Relaxed structures: I4/mmm In(001) on I4/mmm ZrH2(112)

3 cells of In(001) on 2 of ZrH2(112), with [100] along [11-1]; the film is strained by +0.7% and +0.0% in the plane and −0.5% along its normal. The learned potential PET-MAD placed the film on the substrate, for up to three pairs of terminations. DFT then relaxed up to 6 Å on each side of the interface, with the rest of the substrate held and the rest of the film rigid, and the same atoms of each slab alone.

The interface (H28In15Zr14), relaxed in r2SCAN+rVV10:
57
Lattice="3.33 0 0 0 9.9221 0 0 0 35.84" pbc="T T F"
H 2.518 1.185 6.959
H 2.52 3.775 6.957
H 2.518 6.146 6.959
H 2.52 8.736 6.957
Zr 0.868 4.96 7.362
Zr 0.868 9.921 7.362
Zr 2.451 2.48 8.657
Zr 2.451 7.441 8.657
H 0.79 1.294 8.796
H 0.79 3.667 8.793
H 0.79 6.255 8.796
H 0.79 8.628 8.793
Zr 0.676 0 10.415
H 2.337 1.263 10.392
H 2.337 3.698 10.392
Zr 0.676 4.961 10.415
H 2.337 6.224 10.392
H 2.337 8.659 10.392
H 0.548 1.24 12.043
Zr 2.213 2.481 12.043
H 0.548 3.721 12.043
H 0.548 6.201 12.043
Zr 2.213 7.442 12.043
H 0.548 8.682 12.043
Zr 0.433 0 13.691
H 2.111 1.249 13.735
H 2.111 3.71 13.736
Zr 0.433 4.96 13.691
H 2.112 6.203 13.715
H 2.112 8.678 13.715
H 0.393 1.225 15.421
H 0.393 3.733 15.421
H 0.393 6.204 15.386
Zr 2.048 7.44 15.429
H 0.393 8.676 15.386
Zr 2.049 2.479 15.45
H 2.042 1.141 16.986
H 2.042 3.816 16.986
H 2.042 6.219 17.028
H 2.042 8.66 17.029
Zr 0.371 5.003 17.091
Zr 0.37 9.877 17.091
In 0.397 2.476 19.039
In 2.08 5.292 19.704
In 2.079 9.577 19.704
In 0.349 7.442 21.699
In 0.537 0.921 22.015
In 0.533 4.044 22.016
In 2.295 2.488 24.315
In 2.295 5.795 24.315
In 2.295 9.103 24.315
In 0.631 0.829 26.659
In 0.631 4.136 26.659
In 0.631 7.444 26.659
In 2.296 2.486 29.003
In 2.296 5.794 29.003
In 2.296 9.101 29.003

The strained slab of I4/mmm In(001) alone (In15), relaxed in r2SCAN+rVV10:
15
Lattice="3.33 0 0 0 9.9221 0 0 0 22.4" pbc="T T F"
In 2.443 2.428 6.347
In 2.452 5.734 6.348
In 2.434 9.039 6.346
In 0.757 0.798 8.806
In 0.779 4.106 8.808
In 0.769 7.413 8.809
In 2.419 2.497 11.197
In 2.419 5.805 11.197
In 2.419 9.112 11.197
In 0.755 0.838 13.54
In 0.755 4.146 13.54
In 0.755 7.453 13.54
In 2.42 2.496 15.885
In 2.42 5.803 15.885
In 2.42 9.111 15.885
